Relaxed structures from a DFT study of a Ge vacancy near the interface of SiO2 on Si0.75Ge0.25(001) strained to Si

They can include metastable forms and reference structures, such as a clean host or a free molecule. Learned potentials proposed many of the starting structures, and made any amorphous part.

A periodic cell (Ge19H6O69Si113), relaxed in HSE06:
207
Lattice="10.8886 0 0 0 10.8886 0 0.5327 0.1803 30.2467" pbc="T T T"
O 2.832 8.204 0.175
O 8.331 2.725 0.277
Si 1.677 7.114 0.624
Si 3.95 9.327 0.644
Si 1.296 1.267 0.709
Si 4.404 4.125 0.652
Si 7.256 1.581 0.782
Si 7.472 7.385 0.778
Si 9.163 9.109 0.753
Si 9.45 3.784 0.867
Si 2.824 5.424 1.862
Si 5.593 8.206 1.944
Si 2.831 0.036 1.982
Si 8.326 5.528 1.982
Si 0.105 8.207 1.98
Si 5.679 2.771 2.061
Si 8.3 10.852 2.093
Si 0.061 2.596 2.176
Si 4.217 1.402 3.326
Si 1.509 4.067 3.311
Si 4.214 6.782 3.259
Si 7 4.153 3.397
Si 9.706 6.807 3.377
Si 1.478 9.554 3.351
Si 6.86 9.551 3.4
Si 9.621 1.274 3.515
Si 2.877 8.169 4.648
Si 2.879 2.759 4.7
Ge 0.144 5.401 4.749
Ge 5.536 5.449 4.737
Si 8.297 8.184 4.696
Si 8.314 2.753 4.764
Ge 0.125 10.817 4.838
Ge 5.511 10.905 4.779
Ge 1.523 1.395 6.135
Si 4.191 4.077 6.138
Ge 1.538 6.827 6.113
Ge 6.946 6.838 6.134
Si 4.159 9.492 6.13
Ge 6.933 1.405 6.157
Si 9.664 4.051 6.163
Si 9.603 9.468 6.172
Si 11.012 2.717 7.538
Si 5.545 2.754 7.52
Si 2.87 5.439 7.518
Si 8.303 5.418 7.497
Si 10.993 8.142 7.501
Si 5.543 8.185 7.518
Si 2.844 10.866 7.506
Si 8.287 10.872 7.522
Si 4.185 1.376 8.833
Si 1.463 9.507 8.841
Si 9.635 1.351 8.881
Si 1.516 4.061 8.862
Si 6.947 4.071 8.867
Si 4.196 6.819 8.889
Si 9.644 6.781 8.851
Si 6.918 9.525 8.877
Si 2.876 2.72 10.229
Si 8.29 2.717 10.242
Ge 11.002 5.396 10.228
Si 8.297 8.148 10.196
Si 2.821 8.196 10.225
Ge 5.516 10.906 10.233
Ge 5.567 5.419 10.257
Ge 10.987 10.84 10.261
Ge 1.528 1.351 11.637
Si 9.655 4.031 11.626
Ge 1.494 6.795 11.635
Si 9.61 9.446 11.626
Si 4.117 9.578 11.617
Ge 6.896 1.389 11.67
Si 4.217 4.029 11.651
Ge 6.956 6.826 11.657
Si 5.493 8.248 12.907
Si 8.226 10.787 12.95
Si 11.028 2.698 12.985
Si 2.909 5.425 12.98
Si 8.334 5.386 12.995
Si 10.948 8.099 13.019
Si 5.529 2.737 13.125
Si 2.833 10.893 13.112
Si 9.608 1.271 14.2
Si 1.538 4.073 14.301
Si 4.243 6.871 14.285
Si 6.822 9.504 14.347
Si 6.961 4.128 14.408
Si 9.584 6.765 14.419
Si 1.441 9.431 14.359
Si 4.176 1.373 14.546
Si 8.34 2.631 15.608
Si 10.723 10.612 15.554
Ge 11.061 5.389 15.723
Ge 5.985 5.96 15.684
Si 7.861 7.848 15.665
Si 2.863 8.13 15.731
Si 3.042 3.039 15.815
Ge 5.546 10.838 15.931
O 0.753 0.58 16.605
Si 10.031 3.601 16.881
Si 4.3 4.747 16.965
Si 9.087 9.513 16.953
Si 7.262 1.169 17.089
Si 1.77 6.547 17.058
O 2.261 2.545 17.205
Si 4.282 9.239 17.257
Si 0.743 1.979 17.412
O 8.251 10.814 17.535
O 3.049 5.637 17.572
H 3.386 10.063 18.126
O 5.004 3.98 18.205
H 9.547 4.027 18.212
O 9.927 8.93 18.223
O 6.88 2.118 18.377
O 0.97 7.098 18.371
O 0.354 1.564 18.911
Si 6.299 3.489 19.026
O 6.801 7.275 18.992
Si 10.506 7.665 19.047
O 7.385 4.699 19.08
O 9.345 6.528 19.058
Si 5.5 8.279 19.142
Si 7.854 6.172 19.583
O 6.003 9.792 19.62
Si 10.876 1.343 20.445
O 5.791 3.176 20.514
O 10.924 8.174 20.523
O 9.274 1.259 20.76
O 4.63 0.836 20.95
O 0.607 10.797 20.896
Si 5.622 10.463 21.053
O 0.592 2.613 21.2
O 3.223 2.997 21.204
O 7.957 6.203 21.196
Si 4.636 7.765 21.311
Si 4.694 2.39 21.4
Si 10.828 9.454 21.505
O 3.125 7.226 21.579
O 6.978 0.136 21.706
O 1.609 4.981 21.737
O 9.251 9.735 21.768
Si 8.56 0.305 21.87
Si 1.811 3.366 21.915
O 4.883 9.282 21.903
O 5.623 6.757 22.116
Si 2.418 6.125 22.539
Si 7.05 6.131 22.529
O 5.207 2.545 22.925
O 0.674 9.166 22.902
O 6.927 4.589 22.994
O 8.818 0.93 23.33
O 1.738 2.839 23.431
O 3.569 5.331 23.357
O 1.478 6.821 23.641
O 7.674 7.002 23.737
Si 6.156 3.461 23.858
Si 0.679 8.13 24.131
H 2.089 3.353 24.162
O 10.073 7.699 24.506
O 7.177 2.507 24.655
Si 8.118 1.2 24.751
Si 3.931 5.136 24.908
O 5.253 4.225 24.96
Si 8.633 7.238 25.015
O 7.241 10.786 25.181
O 1.373 8.791 25.412
O 2.679 4.326 25.556
O 4.154 6.571 25.582
O 9.319 1.493 25.786
O 8.767 5.828 25.808
O 8.049 8.399 25.992
O 5.507 8.826 25.996
H 2.879 10.681 26.137
Si 6.941 9.565 26.205
O 0.753 2.741 26.43
Si 2.161 9.502 26.629
Si 4.575 7.682 26.676
Si 10.16 2.268 26.914
Si 2.028 3.626 26.863
O 3.239 8.418 27.218
O 9.357 3.632 27.289
Si 8.984 5.211 27.285
O 3.148 2.685 27.536
O 5.328 4.192 27.687
O 6.942 10.223 27.688
O 5.387 6.872 27.832
O 1.095 9.971 27.757
O 1.639 4.812 27.87
O 5.367 1.481 27.998
O 10.192 6.053 27.984
O 10.365 1.199 28.118
O 7.612 5.416 28.101
Si 4.58 2.867 28.256
Si 6.032 5.487 28.377
Si 6.154 0.271 28.744
Si 0.591 5.559 28.836
Si 11.039 10.77 28.797
O 9.939 9.75 29.42
O 1.393 6.763 29.545
H 7.727 7.335 29.59
O 5.108 10.228 29.557
O 7.216 0.975 29.722
O 4.396 3.167 29.837
O 10.933 4.486 29.9
H 2.37 2.39 29.977
O 5.78 5.386 29.979
O 0.989 0.335 30.097

A periodic cell (Ge19H6O69Si113, charge -1, net moment 1 μB), relaxed in HSE06:
207
Lattice="10.8886 0 0 0 10.8886 0 0.5327 0.1803 30.2467" pbc="T T T"
O 2.83 8.206 0.178
O 8.326 2.728 0.273
Si 1.679 7.111 0.627
Si 1.299 1.264 0.711
Si 4.414 4.126 0.663
Si 3.945 9.33 0.655
Si 7.255 1.581 0.784
Si 7.473 7.388 0.781
Si 9.168 9.111 0.762
Si 9.447 3.781 0.872
Si 2.826 5.425 1.866
Si 5.593 8.21 1.949
Si 2.829 0.039 1.993
Si 8.328 5.532 1.987
Si 0.109 8.207 1.985
Si 5.685 2.773 2.071
Si 8.3 10.857 2.097
Si 0.055 2.588 2.179
Si 4.216 1.409 3.336
Si 1.505 4.067 3.311
Si 4.212 6.788 3.265
Si 7.001 4.16 3.406
Si 9.706 6.814 3.384
Si 1.475 9.559 3.36
Si 6.859 9.56 3.405
Si 9.614 1.28 3.526
Si 2.876 2.769 4.707
Ge 5.534 5.458 4.744
Si 2.878 8.178 4.657
Si 8.299 8.197 4.702
Si 8.314 2.764 4.776
Ge 0.145 5.409 4.754
Ge 0.123 10.826 4.846
Ge 5.513 10.915 4.788
Ge 1.518 1.409 6.144
Si 4.185 4.091 6.148
Ge 1.535 6.839 6.121
Ge 6.943 6.854 6.136
Si 4.16 9.504 6.138
Ge 6.931 1.421 6.169
Si 9.661 4.067 6.173
Si 9.602 9.484 6.184
Si 11.01 2.736 7.548
Si 5.542 2.771 7.53
Si 8.299 5.44 7.502
Si 2.867 5.457 7.531
Si 5.546 8.2 7.526
Si 10.994 8.159 7.512
Si 2.843 10.881 7.511
Si 8.288 10.894 7.535
Si 4.182 1.39 8.841
Si 9.63 1.38 8.898
Si 1.508 4.084 8.876
Si 6.939 4.1 8.873
Si 4.196 6.841 8.898
Si 9.637 6.804 8.857
Si 1.469 9.524 8.853
Si 6.918 9.544 8.885
Si 2.879 2.744 10.234
Ge 10.99 5.425 10.239
Si 2.831 8.218 10.243
Si 8.3 8.176 10.211
Ge 5.513 10.92 10.241
Si 8.281 2.757 10.255
Ge 5.565 5.448 10.274
Ge 10.99 10.863 10.265
Ge 1.529 1.378 11.639
Ge 1.491 6.818 11.642
Si 9.619 9.476 11.638
Si 4.136 9.59 11.647
Ge 6.881 1.423 11.669
Si 4.21 4.055 11.663
Si 9.626 4.087 11.65
Ge 6.948 6.866 11.675
Si 8.22 10.824 12.937
Si 11.016 2.735 12.964
Si 2.894 5.446 12.991
Si 8.308 5.448 13.042
Si 10.957 8.128 13.036
Si 5.503 8.267 12.968
Si 5.521 2.766 13.137
Si 2.841 10.922 13.115
Si 9.607 1.31 14.172
Si 1.514 4.085 14.3
Si 4.246 6.85 14.316
Si 6.908 4.184 14.432
Si 1.464 9.46 14.366
Si 6.876 9.543 14.375
Si 9.56 6.858 14.454
Si 4.154 1.415 14.561
Si 10.793 10.721 15.536
Si 8.359 2.709 15.563
Ge 11.045 5.441 15.689
Si 2.901 8.163 15.742
Si 2.988 3.056 15.844
Ge 5.936 5.963 15.776
Si 7.97 8.025 15.784
Ge 5.594 10.917 15.906
O 0.885 0.785 16.44
Si 10.009 3.683 16.893
Si 4.215 4.749 16.925
Si 9.203 9.699 16.948
Si 1.742 6.589 17.036
Si 7.299 1.285 17.062
Si 4.477 9.208 17.187
O 2.241 2.661 17.296
Si 0.732 2.06 17.416
O 8.311 10.967 17.542
O 2.978 5.648 17.562
O 4.885 3.949 18.178
H 9.477 4.128 18.202
H 3.664 9.911 18.231
O 6.918 2.269 18.33
O 0.871 7.108 18.319
O 9.995 9.105 18.262
O 11.183 1.45 18.845
Si 5.886 8.141 18.888
Si 6.244 3.611 18.955
O 7.209 4.927 18.962
O 9.184 6.73 19.007
Si 10.453 7.749 19.009
Si 7.637 6.437 19.442
O 6.225 9.608 19.62
O 4.805 7.419 19.919
Si 10.887 1.267 20.401
O 5.812 3.258 20.467
O 10.928 8.133 20.512
O 4.807 0.817 20.78
O 9.296 1.182 20.774
O 0.645 10.744 20.894
Si 5.706 10.372 20.956
O 0.639 2.546 21.116
O 7.684 6.406 21.086
O 3.266 2.886 21.188
Si 4.778 2.355 21.309
Si 4.536 7.705 21.485
Si 10.88 9.396 21.508
O 1.627 4.901 21.711
O 7.019 10.896 21.733
O 3.015 7.263 21.798
O 4.825 9.279 21.785
O 9.317 9.677 21.832
Si 8.594 0.23 21.889
Si 1.848 3.282 21.867
O 5.513 6.828 22.43
Si 6.992 6.191 22.525
Si 2.329 6.045 22.605
O 5.293 2.502 22.844
O 6.943 4.62 22.931
O 0.756 9.071 22.886
O 8.833 0.885 23.342
O 1.735 2.759 23.387
O 3.498 5.251 23.389
O 1.322 6.66 23.706
O 7.763 6.994 23.698
Si 6.196 3.461 23.782
H 2.125 3.247 24.114
Si 0.687 8.079 24.147
O 7.222 2.526 24.603
O 10.068 7.81 24.594
Si 8.115 1.191 24.742
O 5.283 4.199 24.9
Si 3.945 5.084 24.915
Si 8.637 7.255 25.021
O 7.207 10.8 25.19
O 1.465 8.738 25.383
O 2.725 4.248 25.585
O 4.157 6.525 25.592
O 9.305 1.475 25.795
O 8.787 5.841 25.81
O 7.99 8.385 25.994
O 5.467 8.826 25.986
Si 6.902 9.567 26.199
H 2.907 10.65 26.172
O 0.756 2.708 26.425
Si 2.178 9.465 26.634
Si 4.57 7.654 26.672
Si 10.158 2.251 26.91
Si 2.025 3.592 26.879
O 3.238 8.375 27.245
O 9.373 3.628 27.277
Si 8.989 5.206 27.28
O 3.122 2.653 27.595
O 5.294 4.188 27.68
O 1.073 9.937 27.726
O 6.914 10.212 27.689
O 5.405 6.864 27.823
O 1.617 4.8 27.855
O 5.368 1.482 27.997
O 10.182 6.05 28.002
O 10.366 1.185 28.117
O 7.605 5.381 28.083
Si 4.57 2.857 28.273
Si 6.029 5.471 28.369
Si 6.146 0.269 28.75
Si 0.589 5.55 28.84
Si 11.051 10.756 28.785
O 9.951 9.749 29.428
O 1.401 6.75 29.544
H 7.73 7.334 29.593
O 5.095 10.238 29.567
O 7.216 0.972 29.721
O 4.414 3.157 29.854
O 10.938 4.476 29.904
H 2.375 2.412 30.005
O 5.785 5.377 29.971
O 1.036 0.329 30.057

A periodic cell (Ge19H6O69Si113, charge -2), relaxed in HSE06:
207
Lattice="10.8886 0 0 0 10.8886 0 0.5327 0.1803 30.2467" pbc="T T T"
O 2.834 8.205 0.185
O 8.327 2.724 0.281
Si 1.694 7.103 0.647
Si 1.287 1.254 0.713
Si 4.403 4.1 0.66
Si 3.95 9.327 0.667
Si 7.256 1.574 0.79
Si 7.461 7.376 0.782
Si 9.168 9.089 0.751
Si 9.443 3.768 0.912
Si 2.826 5.408 1.872
Si 2.816 0.032 1.996
Si 8.306 5.523 1.999
Si 0.099 8.191 1.988
Si 5.586 8.197 1.961
Si 5.667 2.751 2.07
Si 8.296 10.839 2.087
Si 0.044 2.562 2.203
Si 4.196 1.402 3.342
Si 1.49 4.059 3.317
Si 4.196 6.774 3.276
Si 6.969 4.15 3.408
Si 9.684 6.809 3.391
Si 1.452 9.553 3.36
Si 6.85 9.557 3.406
Si 9.592 1.258 3.538
Si 2.857 2.764 4.715
Si 2.847 8.167 4.654
Si 8.277 8.194 4.711
Si 8.283 2.75 4.773
Ge 0.122 5.401 4.754
Ge 5.502 5.437 4.76
Ge 5.494 10.908 4.787
Ge 0.099 10.809 4.861
Ge 1.489 1.41 6.144
Ge 1.5 6.838 6.126
Ge 6.903 6.853 6.13
Si 4.124 9.501 6.124
Ge 6.899 1.417 6.177
Si 4.15 4.075 6.176
Si 9.625 4.063 6.162
Si 9.571 9.477 6.204
Si 10.973 2.738 7.539
Si 8.254 5.436 7.485
Si 2.823 5.457 7.541
Si 10.959 8.149 7.532
Si 5.495 8.198 7.514
Si 2.814 10.877 7.503
Si 8.247 10.889 7.549
Si 5.508 2.747 7.559
Si 4.147 1.35 8.87
Si 9.591 1.394 8.891
Si 1.451 4.091 8.878
Si 6.898 4.114 8.872
Si 9.573 6.794 8.855
Si 4.147 6.853 8.902
Si 1.439 9.536 8.852
Si 6.855 9.534 8.882
Si 2.843 2.754 10.211
Si 8.243 2.774 10.247
Ge 10.899 5.408 10.245
Si 8.216 8.158 10.204
Ge 5.522 5.47 10.271
Si 2.783 8.23 10.258
Ge 5.458 10.857 10.296
Ge 10.956 10.881 10.25
Ge 1.496 1.404 11.618
Ge 6.825 1.45 11.631
Si 4.163 4.073 11.634
Ge 1.385 6.843 11.605
Si 9.541 9.494 11.574
Si 9.543 4.096 11.702
Ge 6.901 6.851 11.722
Si 4.098 9.508 11.748
Si 2.791 5.463 12.908
Si 8.19 10.871 12.878
Si 10.977 2.743 12.967
Si 10.824 8.149 12.99
Si 2.806 0.08 13.101
Si 5.532 2.838 13.098
Si 8.168 5.396 13.137
Si 5.439 8.133 13.128
Si 9.56 1.334 14.175
Si 1.315 9.541 14.245
Si 1.46 4.134 14.273
Si 6.819 9.646 14.312
Si 4.075 6.664 14.445
Si 4.118 1.548 14.485
Si 9.472 6.858 14.462
Si 6.683 4.277 14.598
Si 8.308 2.781 15.486
Si 2.734 8.267 15.534
Si 10.784 10.803 15.56
Ge 11.031 5.51 15.697
Ge 5.564 0.192 15.812
Si 3.087 3.28 15.776
Si 7.974 8.225 15.758
O 0.947 0.842 16.417
Si 4.43 5.215 16.471
Si 10.008 3.696 16.827
Si 4.433 9.239 16.782
Ge 5.981 7.364 16.86
Si 7.312 1.37 17.03
Si 1.795 6.699 16.958
Si 9.219 9.784 17.009
O 2.319 2.812 17.207
Si 0.83 2.159 17.348
O 3.108 5.818 17.374
O 8.309 0.164 17.574
O 5.266 4.388 17.673
H 3.913 9.563 18.144
H 9.487 4.096 18.155
O 6.902 2.371 18.276
O 0.999 7.218 18.295
O 9.948 9.088 18.32
O 0.441 1.562 18.819
Si 6.27 3.798 18.766
Si 10.594 7.79 19.05
Si 6.334 7.936 19.099
O 7.396 4.918 19.172
O 9.457 6.644 19.221
O 6.397 9.545 19.582
Si 7.947 6.346 19.775
O 4.995 7.381 19.918
O 5.486 3.42 20.142
Si 10.936 1.371 20.352
O 11.146 8.258 20.507
O 4.927 0.826 20.587
O 9.339 1.225 20.693
Si 5.814 10.378 20.846
O 0.722 10.883 20.919
Si 4.756 2.366 21.103
O 0.568 2.682 21.114
O 3.19 2.728 21.174
O 8.088 6.184 21.407
Si 4.696 7.718 21.456
Si 10.986 9.507 21.498
O 1.759 4.949 21.647
O 4.937 9.31 21.721
O 7.083 10.94 21.674
Si 8.657 0.269 21.815
Si 1.843 3.321 21.84
O 3.17 7.299 21.781
O 9.398 9.724 21.754
O 5.697 6.856 22.394
O 5.389 2.532 22.601
Si 2.435 6.096 22.554
Si 7.12 6.158 22.685
O 0.79 9.181 22.919
O 6.951 4.617 23.141
O 8.89 0.893 23.291
O 1.7 2.862 23.379
O 3.568 5.295 23.384
O 1.39 6.725 23.614
Si 6.15 3.36 23.75
O 7.752 7.019 23.897
H 2.006 3.406 24.106
Si 0.746 8.117 24.12
O 7.129 2.37 24.565
O 10.142 7.803 24.605
Si 8.148 1.132 24.692
O 5.138 3.949 24.879
Si 3.951 5.029 24.909
Si 8.741 7.251 25.131
O 7.336 10.687 25.166
O 1.54 8.728 25.374
O 2.641 4.337 25.576
O 4.306 6.431 25.612
O 9.311 1.503 25.751
O 8.916 5.812 25.866
O 5.586 8.749 25.983
O 8.136 8.361 26.157
Si 7.002 9.517 26.234
H 2.975 10.629 26.211
O 0.772 2.688 26.411
Si 2.249 9.429 26.639
Si 4.664 7.6 26.669
Si 10.178 2.217 26.892
Si 2.025 3.592 26.865
O 3.32 8.327 27.209
O 9.416 3.586 27.329
Si 9.045 5.166 27.335
O 3.164 2.659 27.515
O 5.343 4.177 27.672
O 1.139 9.876 27.741
O 6.933 10.222 27.692
O 1.626 4.743 27.907
O 5.467 6.848 27.864
O 5.371 1.47 27.995
O 10.391 1.107 28.056
O 7.647 5.344 28.105
O 10.21 6.021 28.08
Si 4.586 2.855 28.246
Si 6.073 5.444 28.393
Si 6.153 0.265 28.754
Si 11.083 10.705 28.768
Si 0.623 5.518 28.897
O 9.977 9.707 29.412
O 1.444 6.734 29.552
H 7.709 7.329 29.594
O 5.109 10.231 29.575
O 7.223 0.979 29.716
O 4.387 3.163 29.821
O 1.039 0.32 30.041
H 2.359 2.409 30.008
O 10.978 4.464 29.978
O 5.813 5.338 29.989
